Relaxed surfaces of LaAl2 (Fd-3m)

Miller indices refer to the conventional cell with roughly a = 8.2 Å. A slab's termination, or an adsorbate's site, needn't be the most stable one. Unless it was free, the lattice is the bulk crystal's, which may come from another functional.

A (111) slab with N added as an adsorbate (16 Al, 8 La and 1 N atoms), relaxed in RPBE with the first 15 atoms held:
25
Lattice="5.8073 0 0 0 10.0585 0 0 0 25.1233" pbc="T T F"
Al 4.355 2.491 6.753
La 1.452 3.976 7.104
La 4.355 9.402 7.201
Al 4.355 4.212 8.903
Al 0.03 6.722 8.94
Al 2.874 6.722 8.94
Al 0.005 1.675 8.969
Al 2.898 1.675 8.969
Al 1.452 9.184 8.959
La 1.452 4.204 10.588
La 4.355 9.198 10.597
Al 1.452 0.823 11.35
Al 4.355 5.883 11.273
La 4.355 2.502 12.035
La 1.452 7.566 12.027
Al 0.004 5.04 13.646
Al 2.946 5.067 13.591
Al 4.322 7.616 13.584
Al 2.932 10.032 13.636
Al 1.485 2.436 13.689
Al 5.77 10.04 13.662
La 1.202 7.093 15.577
La 4.643 3.036 15.694
N 0.152 5.027 15.667
Al 1.788 4.052 15.909

A (111) slab with N added as an adsorbate (16 Al, 8 La and 1 N atoms), relaxed in RPBE with the first 15 atoms held:
25
Lattice="5.8073 0 0 0 10.0585 0 0 0 25.1233" pbc="T T F"
Al 4.355 2.491 6.753
La 1.452 3.976 7.104
La 4.355 9.402 7.201
Al 4.355 4.212 8.903
Al 0.03 6.722 8.94
Al 2.874 6.722 8.94
Al 0.005 1.675 8.969
Al 2.898 1.675 8.969
Al 1.452 9.184 8.959
La 1.452 4.204 10.588
La 4.355 9.198 10.597
Al 1.452 0.823 11.35
Al 4.355 5.883 11.273
La 4.355 2.502 12.035
La 1.452 7.566 12.027
Al 1.452 2.623 13.604
Al 2.918 5.018 13.648
Al 5.793 5.018 13.648
Al 4.355 7.53 13.653
Al 0.046 10.04 13.711
Al 2.858 10.04 13.711
N 4.355 0.952 14.378
La 1.452 7.276 15.439
La 4.355 2.758 15.677
Al 1.452 4.213 15.875

A (111) slab (16 Al and 8 La atoms), relaxed in RPBE with the first 15 atoms held:
24
Lattice="5.8073 0 0 0 10.0585 0 0 0 25.1233" pbc="T T F"
Al 4.355 2.491 6.753
La 1.452 3.976 7.104
La 4.355 9.402 7.201
Al 4.355 4.212 8.903
Al 0.03 6.722 8.94
Al 2.874 6.722 8.94
Al 0.005 1.675 8.969
Al 2.898 1.675 8.969
Al 1.452 9.184 8.959
La 1.452 4.204 10.588
La 4.355 9.198 10.597
Al 1.452 0.823 11.35
Al 4.355 5.883 11.273
La 4.355 2.502 12.035
La 1.452 7.566 12.027
Al 1.45 2.494 13.725
Al 2.907 5.026 13.66
Al 5.797 5.027 13.661
Al 4.355 7.578 13.664
Al 2.933 10.045 13.688
Al 5.774 10.043 13.685
La 1.448 7.352 15.427
La 4.348 2.723 15.528
Al 1.445 4.209 15.877

A (331) slab (32 Al and 16 La atoms), relaxed in RPBE:
48
Lattice="11.6146 0 0 2.9037 12.6567 0 0 0 23.1766" pbc="T T F"
Al 4.354 3.329 7.979
La 4.344 8.525 8.224
La 10.172 8.491 8.253
Al 2.844 5.462 8.823
Al 5.863 5.457 8.829
Al 8.706 5.509 8.875
Al 11.614 5.509 8.873
Al 4.349 11.631 8.979
Al 10.167 11.636 8.986
La 1.478 2.475 9.202
La 7.229 2.473 9.2
La 10.159 0.167 9.812
La 4.356 0.262 9.77
Al 7.259 7.73 9.771
Al 13.063 7.737 9.806
Al 10.151 3.683 10.489
Al 4.365 3.693 10.649
Al 2.903 10.022 10.806
Al 5.805 10.026 10.771
Al 8.708 10.039 10.785
Al 11.614 10.034 10.821
La 4.343 7.088 11.314
La 10.168 7.116 11.351
Al 4.354 12.322 11.588
Al 10.165 12.325 11.589
La 1.447 4.874 11.826
La 7.271 4.902 11.862
Al 2.907 1.951 12.392
Al 5.81 1.964 12.406
Al 8.712 1.968 12.371
Al 11.615 1.957 12.356
Al 7.25 8.298 12.528
Al 13.078 8.307 12.688
Al 4.355 4.261 13.405
Al 10.166 4.254 13.37
La 7.259 11.729 13.406
La 13.07 11.823 13.364
La 4.385 9.517 13.976
La 10.137 9.516 13.975
Al 1.448 0.354 14.191
Al 7.266 0.36 14.198
Al 2.909 6.481 14.302
Al 5.752 6.533 14.348
Al 11.616 6.482 14.303
Al 8.771 6.529 14.354
La 1.442 3.5 14.923
La 7.271 3.465 14.953
Al 7.26 8.662 15.198

A (331) slab with N added as an adsorbate (32 Al, 16 La and 1 N atoms), relaxed in RPBE with the first 27 atoms held:
49
Lattice="11.6146 0 0 2.9037 12.6567 0 0 0 23.1766" pbc="T T F"
Al 4.354 3.329 6.729
La 4.344 8.525 6.974
La 10.172 8.491 7.003
Al 2.844 5.462 7.573
Al 5.863 5.457 7.579
Al 8.706 5.509 7.625
Al 11.614 5.509 7.623
Al 4.349 11.631 7.729
Al 10.167 11.636 7.736
La 1.478 2.475 7.952
La 7.229 2.473 7.95
La 4.356 0.262 8.52
Al 7.259 7.73 8.521
La 10.159 0.167 8.562
Al 13.063 7.737 8.556
Al 10.151 3.683 9.239
Al 4.365 3.693 9.399
Al 5.805 10.026 9.521
Al 8.708 10.039 9.535
Al 2.903 10.022 9.556
Al 11.614 10.034 9.571
La 4.343 7.088 10.064
La 10.168 7.116 10.101
Al 4.354 12.322 10.338
Al 10.165 12.325 10.339
La 1.447 4.874 10.576
La 7.271 4.902 10.612
Al 5.807 1.865 11.049
Al 11.604 1.946 11.096
Al 8.708 1.97 11.132
Al 2.927 1.929 11.161
Al 7.254 8.276 11.291
Al 13.075 8.309 11.411
Al 4.237 4.247 12.119
Al 10.163 4.279 12.083
La 13.075 11.837 12.12
La 7.26 11.684 12.16
La 4.394 9.504 12.723
La 10.173 9.557 12.709
Al 1.442 0.346 12.948
Al 7.253 0.324 12.944
N 5.864 4.719 13.001
Al 2.838 6.541 13.035
Al 11.641 6.512 13.039
Al 8.9 6.581 13.148
Al 5.709 6.612 13.178
La 1.333 3.482 13.664
La 7.413 3.459 13.873
Al 7.315 8.639 13.983

A (331) slab with N added as an adsorbate (32 Al, 16 La and 1 N atoms), relaxed in RPBE with the first 27 atoms held:
49
Lattice="11.6146 0 0 2.9037 12.6567 0 0 0 23.1766" pbc="T T F"
Al 4.354 3.329 6.729
La 4.344 8.525 6.974
La 10.172 8.491 7.003
Al 2.844 5.462 7.573
Al 5.863 5.457 7.579
Al 8.706 5.509 7.625
Al 11.614 5.509 7.623
Al 4.349 11.631 7.729
Al 10.167 11.636 7.736
La 1.478 2.475 7.952
La 7.229 2.473 7.95
La 4.356 0.262 8.52
Al 7.259 7.73 8.521
La 10.159 0.167 8.562
Al 13.063 7.737 8.556
Al 10.151 3.683 9.239
Al 4.365 3.693 9.399
Al 5.805 10.026 9.521
Al 8.708 10.039 9.535
Al 2.903 10.022 9.556
Al 11.614 10.034 9.571
La 4.343 7.088 10.064
La 10.168 7.116 10.101
Al 4.354 12.322 10.338
Al 10.165 12.325 10.339
La 1.447 4.874 10.576
La 7.271 4.902 10.612
Al 2.922 1.931 11.126
Al 5.8 1.959 11.135
Al 8.675 1.999 11.086
Al 11.651 1.978 11.072
Al 7.256 8.286 11.267
Al 13.078 8.248 11.476
Al 4.38 4.228 12.14
Al 10.147 4.205 12.104
La 7.268 11.656 12.152
La 13.07 11.915 12.233
N 13.059 9.676 12.806
Al 1.501 0.357 12.927
Al 7.222 0.394 12.942
La 3.998 9.461 12.886
La 10.556 9.47 12.902
Al 2.931 6.329 13.072
Al 11.583 6.318 13.054
Al 5.742 6.544 13.113
Al 8.775 6.538 13.104
La 1.445 3.428 13.69
La 7.28 3.462 13.701
Al 7.255 8.671 13.931

A (331) slab with N added as an adsorbate (32 Al, 16 La and 1 N atoms), relaxed in RPBE with the first 27 atoms held:
49
Lattice="11.6146 0 0 2.9037 12.6567 0 0 0 23.1766" pbc="T T F"
Al 4.354 3.329 6.729
La 4.344 8.525 6.974
La 10.172 8.491 7.003
Al 2.844 5.462 7.573
Al 5.863 5.457 7.579
Al 8.706 5.509 7.625
Al 11.614 5.509 7.623
Al 4.349 11.631 7.729
Al 10.167 11.636 7.736
La 1.478 2.475 7.952
La 7.229 2.473 7.95
La 4.356 0.262 8.52
Al 7.259 7.73 8.521
La 10.159 0.167 8.562
Al 13.063 7.737 8.556
Al 10.151 3.683 9.239
Al 4.365 3.693 9.399
Al 5.805 10.026 9.521
Al 8.708 10.039 9.535
Al 2.903 10.022 9.556
Al 11.614 10.034 9.571
La 4.343 7.088 10.064
La 10.168 7.116 10.101
Al 4.354 12.322 10.338
Al 10.165 12.325 10.339
La 1.447 4.874 10.576
La 7.271 4.902 10.612
Al 11.611 1.943 11.095
Al 2.868 1.972 11.108
Al 5.842 1.983 11.118
Al 8.712 1.953 11.1
Al 7.246 8.324 11.379
Al 13.068 8.319 11.426
Al 4.316 4.198 12.138
Al 10.198 4.196 12.087
La 7.253 11.822 12.129
La 13.071 11.792 12.134
La 9.914 9.443 12.821
La 4.586 9.453 12.796
Al 7.282 0.339 12.94
Al 1.424 0.354 12.942
Al 2.853 6.468 13.039
Al 11.663 6.474 13.043
N 7.256 9.6 12.969
Al 5.602 6.362 13.119
Al 8.917 6.353 13.12
La 7.279 3.403 13.693
La 1.427 3.466 13.693
Al 7.259 8.135 14.194

A (311) slab (24 Al and 12 La atoms), relaxed in RPBE:
36
Lattice="10.0585 0 0 3.3528 11.1201 0 0 0 23.0687" pbc="T T F"
Al 5.746 5.85 8.208
La 9.183 1.791 8.722
La 10.899 7.315 8.754
Al 3.34 4.951 9.056
Al 8.236 5.089 9.12
Al 4.241 7.926 9.06
Al 10.131 10.596 9.148
Al 2.418 2.257 9.226
La 5.748 2.759 9.235
Al 4.981 10.689 9.227
La 7.477 8.41 9.285
Al 10.811 4.275 10.266
Al 12.568 9.904 10.284
La 4.261 0.218 11.215
Al 7.544 0.758 11.534
Al 3.34 3.5 11.533
Al 8.317 3.541 11.519
La 5.871 5.83 11.472
Al 9.22 6.318 11.534
Al 5.042 9.136 11.536
Al 10.124 9.096 11.549
La 2.511 6.807 11.596
La 0.768 1.299 11.854
Al 5.873 2.733 12.784
Al 7.63 8.361 12.802
Al 3.401 1.948 13.842
La 10.964 4.226 13.784
La 12.693 9.878 13.834
Al 5.964 10.379 13.842
Al 8.31 2.04 13.921
Al 10.204 7.548 13.949
Al 4.141 4.71 14.009
Al 5.042 7.686 14.013
La 7.542 5.321 14.315
La 9.258 10.845 14.346
Al 2.636 6.786 14.86

A (311) slab with N added as an adsorbate (24 Al, 12 La and 1 N atoms), relaxed in RPBE with the first 23 atoms held:
37
Lattice="10.0585 0 0 3.3528 11.1201 0 0 0 23.0687" pbc="T T F"
Al 5.746 5.85 6.958
La 9.183 1.791 7.472
La 10.899 7.315 7.504
Al 3.34 4.951 7.806
Al 4.241 7.926 7.81
Al 8.236 5.089 7.87
Al 10.131 10.596 7.898
Al 2.418 2.257 7.976
La 5.748 2.759 7.985
La 7.477 8.41 8.035
Al 4.981 10.689 7.977
Al 10.811 4.275 9.016
Al 12.568 9.904 9.034
La 4.261 0.218 9.965
La 5.871 5.83 10.222
Al 7.544 0.758 10.284
Al 3.34 3.5 10.283
Al 8.317 3.541 10.269
Al 9.22 6.318 10.284
La 2.511 6.807 10.346
Al 5.042 9.136 10.286
Al 10.124 9.096 10.299
La 0.768 1.299 10.604
Al 5.867 2.65 11.458
Al 7.666 8.419 11.494
La 10.969 4.215 12.527
Al 3.421 1.98 12.613
La 12.706 9.883 12.588
Al 5.975 10.336 12.613
Al 8.323 2.034 12.675
Al 10.183 7.604 12.668
Al 4.047 4.734 12.81
Al 4.955 7.706 12.824
N 5.559 5.893 12.951
La 9.263 10.87 13.111
La 7.652 5.333 13.233
Al 2.458 6.841 13.637

A (311) slab with N added as an adsorbate (24 Al, 12 La and 1 N atoms), relaxed in RPBE with the first 23 atoms held:
37
Lattice="10.0585 0 0 3.3528 11.1201 0 0 0 23.0687" pbc="T T F"
Al 5.746 5.85 6.958
La 9.183 1.791 7.472
La 10.899 7.315 7.504
Al 3.34 4.951 7.806
Al 4.241 7.926 7.81
Al 8.236 5.089 7.87
Al 10.131 10.596 7.898
Al 2.418 2.257 7.976
La 5.748 2.759 7.985
La 7.477 8.41 8.035
Al 4.981 10.689 7.977
Al 10.811 4.275 9.016
Al 12.568 9.904 9.034
La 4.261 0.218 9.965
La 5.871 5.83 10.222
Al 7.544 0.758 10.284
Al 3.34 3.5 10.283
Al 8.317 3.541 10.269
Al 9.22 6.318 10.284
La 2.511 6.807 10.346
Al 5.042 9.136 10.286
Al 10.124 9.096 10.299
La 0.768 1.299 10.604
Al 5.866 2.747 11.531
Al 7.612 8.355 11.532
La 10.92 4.199 12.531
Al 3.338 1.971 12.582
Al 5.923 10.36 12.557
Al 10.177 7.499 12.688
Al 4.124 4.693 12.753
Al 5.042 7.652 12.765
La 12.644 9.937 12.797
Al 8.25 1.958 12.855
La 7.528 5.325 13.082
La 9.185 10.884 13.425
Al 2.631 6.744 13.596
N 7.904 0.332 13.757

A (311) slab with N added as an adsorbate (24 Al, 12 La and 1 N atoms), relaxed in RPBE with the first 23 atoms held:
37
Lattice="10.0585 0 0 3.3528 11.1201 0 0 0 23.0687" pbc="T T F"
Al 5.746 5.85 6.958
La 9.183 1.791 7.472
La 10.899 7.315 7.504
Al 3.34 4.951 7.806
Al 4.241 7.926 7.81
Al 8.236 5.089 7.87
Al 10.131 10.596 7.898
Al 2.418 2.257 7.976
La 5.748 2.759 7.985
La 7.477 8.41 8.035
Al 4.981 10.689 7.977
Al 10.811 4.275 9.016
Al 12.568 9.904 9.034
La 4.261 0.218 9.965
La 5.871 5.83 10.222
Al 7.544 0.758 10.284
Al 3.34 3.5 10.283
Al 8.317 3.541 10.269
Al 9.22 6.318 10.284
La 2.511 6.807 10.346
Al 5.042 9.136 10.286
Al 10.124 9.096 10.299
La 0.768 1.299 10.604
Al 5.875 2.722 11.509
Al 7.659 8.387 11.533
Al 3.451 1.908 12.598
Al 8.3 1.989 12.644
La 12.651 9.817 12.582
Al 5.96 10.418 12.581
La 10.907 4.249 12.734
Al 4.128 4.605 12.736
Al 5.143 7.789 12.751
Al 10.188 7.454 12.863
La 9.266 10.843 13.089
La 7.53 5.395 13.367
Al 2.886 6.771 13.598
N 9.642 5.826 13.712
